Relaxed structures: Fd-3m YNi2(110) on P21/m NbSe3(001)

2 cells of YNi2(110) on 2 of NbSe3(001), with [001] along [010]; the film is strained by +0.4% and −1.5% in the plane and +0.7% along its normal. The learned potential PET-MAD placed the film on the substrate, for up to three pairs of terminations. DFT then relaxed up to 6 Å on each side of the interface, with the rest of the substrate held and the rest of the film rigid, and the same atoms of each slab alone.

The interface (12 Nb, 40 Ni, 36 Se and 20 Y atoms), relaxed in r2SCAN+rVV10:
108
Lattice="6.9922 0 0 0 10.082 0 0 0 40.32" pbc="T T F"
Se 2.624 0.155 7.436
Se 6.12 0.155 7.436
Se 2.62 6.798 7.647
Se 6.116 6.798 7.647
Se 0.876 3.092 7.715
Se 4.372 3.092 7.715
Nb 0.875 8.57 8.463
Nb 4.371 8.57 8.463
Nb 2.622 2.066 9.436
Nb 6.118 2.066 9.436
Se 0.874 4.028 9.846
Se 4.37 4.028 9.846
Se 2.623 7.435 10.087
Se 6.119 7.435 10.087
Se 0.877 0.34 10.338
Se 4.374 0.34 10.338
Se 2.622 2.255 12.16
Se 6.118 2.255 12.16
Se 2.622 8.713 12.568
Se 6.118 8.713 12.568
Se 0.874 5.862 12.729
Se 4.37 5.862 12.729
Nb 0.874 0.519 13.188
Nb 4.37 0.519 13.188
Nb 2.622 6.749 14.498
Nb 6.118 6.749 14.498
Se 2.622 1.4 14.951
Se 6.118 1.4 14.951
Se 0.874 4.784 14.957
Se 4.37 4.784 14.957
Se 0.874 8.593 15.249
Se 4.37 8.593 15.249
Se 6.107 0.593 17.342
Se 6.125 6.735 17.266
Se 2.586 6.836 17.286
Se 2.619 0.483 17.398
Se 4.414 3.877 17.401
Se 0.948 3.724 17.456
Nb 0.726 8.676 17.999
Nb 4.464 8.655 17.963
Nb 2.672 4.696 19.144
Nb 6.302 4.651 19.129
Se 2.591 9.514 19.766
Se 6.021 9.63 19.826
Se 4.366 6.553 19.965
Se 4.671 2.844 20.128
Se 0.793 6.597 20.133
Se 1.287 3.031 20.568
Ni 2.617 0.916 21.541
Ni 2.666 6.022 21.542
Ni 6.673 8.461 21.635
Ni 6.311 3.563 21.653
Y 3.605 8.512 22.321
Y 5.597 0.945 22.357
Y 5.659 6.034 22.416
Y 3.566 3.542 22.595
Ni 1.09 4.735 22.842
Ni 1.066 2.202 22.888
Ni 1.17 7.258 22.975
Ni 1.128 9.778 22.993
Ni 2.938 0.977 23.968
Ni 2.942 5.98 24.01
Ni 6.285 8.507 24.011
Ni 6.269 3.475 24.059
Y 0.149 0.931 25.222
Ni 4.593 2.206 25.233
Y 0.19 5.992 25.224
Ni 4.603 7.252 25.212
Y 2.057 8.507 25.224
Ni 4.591 9.77 25.197
Y 1.962 3.455 25.259
Ni 4.593 4.724 25.257
Ni 2.85 0.946 26.499
Ni 6.329 3.468 26.535
Ni 2.855 5.983 26.511
Ni 6.336 8.508 26.517
Y 5.472 0.947 27.764
Ni 1.102 2.206 27.764
Y 3.723 3.467 27.764
Ni 1.102 4.727 27.764
Y 5.472 5.988 27.764
Ni 1.102 7.247 27.764
Y 3.723 8.508 27.764
Ni 1.102 9.768 27.764
Ni 2.875 0.947 29.018
Ni 6.32 3.467 29.02
Ni 2.875 5.987 29.018
Ni 6.32 8.508 29.02
Y 0.209 0.946 30.215
Y 1.995 3.467 30.216
Y 0.209 5.987 30.215
Y 1.995 8.508 30.216
Ni 4.596 2.206 30.349
Ni 4.599 4.728 30.35
Ni 4.596 7.247 30.349
Ni 4.599 9.769 30.35
Ni 2.954 0.946 31.603
Ni 6.24 3.465 31.6
Ni 2.954 5.986 31.603
Ni 6.24 8.506 31.6
Ni 1.103 2.204 32.498
Ni 1.1 4.726 32.498
Ni 1.103 7.245 32.498
Ni 1.1 9.767 32.498
Y 5.686 0.948 32.904
Y 3.507 3.468 32.904
Y 5.686 5.989 32.904
Y 3.507 8.509 32.904

The slab of P21/m NbSe3(001) alone (12 Nb and 36 Se atoms), relaxed in r2SCAN+rVV10:
48
Lattice="6.9922 0 0 0 10.082 0 0 0 26.88" pbc="T T F"
Se 2.624 0.155 6.883
Se 6.12 0.155 6.883
Se 2.62 6.798 7.093
Se 6.116 6.798 7.093
Se 0.876 3.092 7.161
Se 4.372 3.092 7.161
Nb 0.875 8.57 7.909
Nb 4.371 8.57 7.909
Nb 2.622 2.066 8.883
Nb 6.118 2.066 8.883
Se 0.874 4.028 9.293
Se 4.37 4.028 9.293
Se 2.623 7.435 9.534
Se 6.119 7.435 9.534
Se 0.877 0.34 9.785
Se 4.374 0.34 9.785
Se 2.622 2.255 11.607
Se 6.118 2.255 11.607
Se 2.622 8.713 12.014
Se 6.118 8.713 12.014
Se 0.874 5.862 12.175
Se 4.37 5.862 12.175
Nb 0.874 0.519 12.635
Nb 4.37 0.519 12.635
Nb 2.622 6.749 13.944
Nb 6.118 6.749 13.944
Se 2.622 1.4 14.398
Se 6.118 1.4 14.398
Se 0.874 4.784 14.404
Se 4.37 4.784 14.404
Se 0.874 8.593 14.695
Se 4.37 8.593 14.695
Se 2.62 6.731 16.657
Se 6.116 6.732 16.657
Se 0.873 3.794 16.883
Se 4.369 3.795 16.883
Se 2.621 0.428 17.035
Se 6.117 0.427 17.034
Nb 0.874 8.562 17.468
Nb 4.368 8.562 17.468
Nb 2.62 4.724 18.62
Nb 6.117 4.723 18.62
Se 2.621 9.412 19.236
Se 6.117 9.412 19.236
Se 0.873 6.586 19.385
Se 4.369 6.586 19.385
Se 0.872 3.438 19.998
Se 4.368 3.438 19.997

The strained slab of Fd-3m YNi2(110) alone (40 Ni and 20 Y atoms), relaxed in r2SCAN+rVV10:
60
Lattice="6.9922 0 0 0 10.082 0 0 0 25.6" pbc="T T F"
Ni 2.799 0.944 7.178
Ni 6.365 3.464 7.179
Ni 2.799 5.985 7.178
Ni 6.365 8.505 7.179
Y 5.594 0.944 7.915
Y 3.569 3.464 7.91
Y 5.595 5.985 7.913
Y 3.57 8.505 7.91
Ni 1.087 2.204 8.363
Ni 1.087 4.725 8.363
Ni 1.086 7.245 8.362
Ni 1.087 9.766 8.363
Ni 2.881 0.944 9.479
Ni 6.285 3.465 9.479
Ni 2.881 5.985 9.479
Ni 6.285 8.505 9.479
Y 0.17 0.944 10.718
Ni 4.583 2.204 10.687
Y 2.005 3.465 10.717
Ni 4.583 4.725 10.687
Y 0.17 5.985 10.718
Ni 4.583 7.245 10.687
Y 2.005 8.506 10.717
Ni 4.583 9.766 10.687
Ni 2.846 0.944 11.968
Ni 6.32 3.465 11.969
Ni 2.846 5.985 11.968
Ni 6.32 8.506 11.969
Y 5.457 0.945 13.233
Ni 1.087 2.204 13.233
Y 3.708 3.465 13.233
Ni 1.087 4.725 13.233
Y 5.457 5.986 13.233
Ni 1.087 7.245 13.233
Y 3.708 8.506 13.233
Ni 1.087 9.766 13.233
Ni 2.861 0.944 14.486
Ni 6.306 3.465 14.489
Ni 2.861 5.985 14.486
Ni 6.306 8.506 14.489
Y 0.195 0.944 15.684
Y 1.98 3.464 15.685
Y 0.195 5.985 15.684
Y 1.98 8.505 15.685
Ni 4.582 2.203 15.818
Ni 4.584 4.725 15.818
Ni 4.582 7.244 15.818
Ni 4.584 9.766 15.818
Ni 2.939 0.943 17.072
Ni 6.226 3.463 17.069
Ni 2.939 5.984 17.072
Ni 6.226 8.504 17.069
Ni 1.088 2.202 17.967
Ni 1.086 4.723 17.967
Ni 1.088 7.243 17.967
Ni 1.086 9.764 17.967
Y 5.671 0.946 18.372
Y 3.493 3.466 18.373
Y 5.671 5.987 18.372
Y 3.493 8.507 18.373

The slab of P21/m NbSe3(001) alone (12 Nb and 36 Se atoms), relaxed in r2SCAN+rVV10:
48
Lattice="6.9922 0 0 0 10.082 0 0 0 28" pbc="T T F"
Se 2.622 1.797 7.01
Se 6.118 1.797 7.01
Se 2.619 8.768 7.642
Se 6.115 8.768 7.642
Se 0.874 5.92 7.778
Se 4.37 5.92 7.778
Nb 0.875 0.552 8.414
Nb 4.371 0.552 8.414
Nb 2.623 6.793 9.55
Nb 6.119 6.793 9.55
Se 0.878 4.829 9.949
Se 4.374 4.829 9.949
Se 2.622 1.488 10.135
Se 6.118 1.488 10.135
Se 0.876 8.611 10.347
Se 4.373 8.611 10.347
Se 2.622 6.744 12.31
Se 6.118 6.744 12.31
Se 2.622 0.472 12.602
Se 6.118 0.472 12.602
Se 0.874 3.855 12.607
Se 4.37 3.855 12.607
Nb 0.874 8.588 13.061
Nb 4.37 8.588 13.061
Nb 2.622 4.736 14.37
Nb 6.118 4.736 14.37
Se 2.622 9.475 14.83
Se 6.118 9.475 14.83
Se 0.874 6.624 14.991
Se 4.37 6.624 14.991
Se 0.874 3 15.398
Se 4.37 3 15.398
Se 2.599 4.98 17.314
Se 6.142 4.98 17.314
Se 2.644 1.232 17.711
Se 6.097 1.232 17.711
Se 0.874 8.041 17.751
Se 4.371 8.03 17.899
Nb 0.875 3.162 18.109
Nb 4.371 3.225 18.144
Nb 2.448 6.91 19.397
Nb 6.294 6.91 19.397
Se 2.63 2.18 19.848
Se 6.111 2.18 19.848
Se 0.875 4.961 20.087
Se 4.371 5.186 20.087
Se 4.371 8.639 20.197
Se 0.875 7.921 21.125

The interface (12 Nb, 40 Ni, 36 Se and 20 Y atoms), relaxed in r2SCAN+rVV10:
108
Lattice="6.9922 0 0 0 10.082 0 0 0 40.32" pbc="T T F"
Se 2.624 0.155 7.102
Se 6.12 0.155 7.102
Se 2.62 6.798 7.312
Se 6.116 6.798 7.312
Se 0.876 3.092 7.38
Se 4.372 3.092 7.38
Nb 0.875 8.57 8.128
Nb 4.371 8.57 8.128
Nb 2.622 2.066 9.101
Nb 6.118 2.066 9.101
Se 0.874 4.028 9.511
Se 4.37 4.028 9.511
Se 2.623 7.435 9.752
Se 6.119 7.435 9.752
Se 0.877 0.34 10.003
Se 4.374 0.34 10.003
Se 2.622 2.255 11.825
Se 6.118 2.255 11.825
Se 2.622 8.713 12.233
Se 6.118 8.713 12.233
Se 0.874 5.862 12.394
Se 4.37 5.862 12.394
Nb 0.874 0.519 12.853
Nb 4.37 0.519 12.853
Nb 2.622 6.749 14.163
Nb 6.118 6.749 14.163
Se 2.622 1.4 14.617
Se 6.118 1.4 14.617
Se 0.874 4.784 14.622
Se 4.37 4.784 14.622
Se 0.874 8.593 14.914
Se 4.37 8.593 14.914
Se 6.11 6.751 16.886
Se 2.634 6.863 16.947
Se 6.12 0.619 17.047
Se 2.606 0.47 17.106
Se 0.893 3.897 17.053
Se 4.377 3.717 17.222
Nb 0.71 8.688 17.645
Nb 4.512 8.676 17.667
Nb 2.671 4.794 18.745
Nb 6.093 4.723 18.818
Se 2.593 9.412 19.476
Se 6.09 9.672 19.535
Se 0.882 6.62 19.591
Se 4.471 6.722 19.643
Se 0.761 2.792 19.738
Se 4.334 3.647 20.529
Ni 6.522 1.211 21.174
Ni 6.29 6.216 21.181
Y 2.643 1.422 21.414
Y 2.614 6.161 21.806
Y 0.493 8.787 21.95
Y 0.352 3.798 22.298
Ni 4.877 9.992 22.441
Ni 4.875 2.433 22.51
Ni 4.844 4.913 22.509
Ni 4.867 7.563 22.522
Ni 2.999 8.763 23.511
Ni 6.638 1.203 23.588
Ni 2.975 3.709 23.622
Ni 6.61 6.242 23.616
Y 3.759 1.133 24.643
Ni 1.314 7.494 24.735
Ni 1.273 2.444 24.82
Ni 1.3 4.987 24.812
Y 3.869 6.276 24.773
Y 5.749 8.773 24.765
Ni 1.279 9.992 24.771
Y 5.632 3.673 24.902
Ni 6.54 1.174 26.086
Ni 3.023 3.7 26.095
Ni 6.564 6.232 26.084
Ni 3.046 8.75 26.079
Y 2.184 1.183 27.327
Ni 4.806 2.442 27.327
Y 0.435 3.704 27.327
Ni 4.806 4.963 27.327
Y 2.184 6.224 27.327
Ni 4.806 7.483 27.327
Y 0.435 8.745 27.327
Ni 4.806 10.004 27.327
Ni 6.572 1.183 28.551
Ni 3.049 3.704 28.589
Ni 6.572 6.224 28.551
Ni 3.049 8.745 28.589
Y 3.899 1.182 29.819
Y 5.716 3.704 29.814
Y 3.899 6.223 29.819
Y 5.716 8.745 29.814
Ni 1.319 2.445 29.885
Ni 1.321 4.96 29.885
Ni 1.319 7.486 29.885
Ni 1.321 10.002 29.885
Ni 6.604 1.182 31.015
Ni 6.604 6.223 31.015
Ni 2.95 3.703 31.174
Ni 2.95 8.744 31.174
Ni 4.802 2.449 32.125
Ni 4.8 4.956 32.124
Ni 4.802 7.49 32.125
Ni 4.8 9.997 32.124
Y 2.365 1.183 32.565
Y 0.226 3.703 32.626
Y 2.365 6.224 32.565
Y 0.226 8.744 32.626
Ni 6.565 1.181 33.289
Ni 6.565 6.222 33.289

The strained slab of Fd-3m YNi2(110) alone (40 Ni and 20 Y atoms), relaxed in r2SCAN+rVV10:
60
Lattice="6.9922 0 0 0 10.082 0 0 0 25.6" pbc="T T F"
Ni 6.522 1.185 6.795
Ni 6.523 6.225 6.795
Y 2.311 1.183 7.594
Y 0.218 3.705 7.552
Y 2.312 6.228 7.591
Y 0.214 8.746 7.551
Ni 4.78 2.451 7.997
Ni 4.78 4.96 7.996
Ni 4.78 7.491 7.996
Ni 4.78 10.002 7.997
Ni 2.947 3.706 8.947
Ni 2.947 8.747 8.947
Ni 6.572 1.185 9.079
Ni 6.572 6.226 9.079
Ni 1.296 2.451 10.232
Ni 1.296 4.961 10.231
Ni 1.296 7.493 10.231
Ni 1.296 10.002 10.231
Y 3.877 1.187 10.309
Y 5.693 3.706 10.328
Y 3.877 6.226 10.308
Y 5.692 8.747 10.328
Ni 3.028 3.706 11.531
Ni 3.027 8.747 11.531
Ni 6.566 1.186 11.553
Ni 6.566 6.227 11.553
Y 2.17 1.187 12.81
Ni 4.792 2.446 12.81
Y 0.421 3.707 12.81
Ni 4.792 4.967 12.81
Y 2.17 6.228 12.81
Ni 4.792 7.487 12.81
Y 0.421 8.748 12.81
Ni 4.792 10.008 12.81
Ni 6.558 1.187 14.034
Ni 6.558 6.228 14.034
Ni 3.035 3.708 14.071
Ni 3.035 8.748 14.071
Y 3.885 1.186 15.301
Y 5.702 3.707 15.296
Y 3.885 6.227 15.301
Y 5.702 8.748 15.296
Ni 1.305 2.449 15.367
Ni 1.307 4.964 15.367
Ni 1.305 7.49 15.367
Ni 1.307 10.005 15.367
Ni 6.59 1.185 16.498
Ni 6.59 6.226 16.498
Ni 2.937 3.706 16.657
Ni 2.937 8.747 16.657
Ni 4.788 2.453 17.608
Ni 4.786 4.96 17.607
Ni 4.788 7.494 17.608
Ni 4.786 10 17.607
Y 2.351 1.187 18.048
Y 2.351 6.228 18.048
Y 0.212 3.707 18.109
Y 0.212 8.748 18.109
Ni 6.551 1.185 18.772
Ni 6.551 6.226 18.772
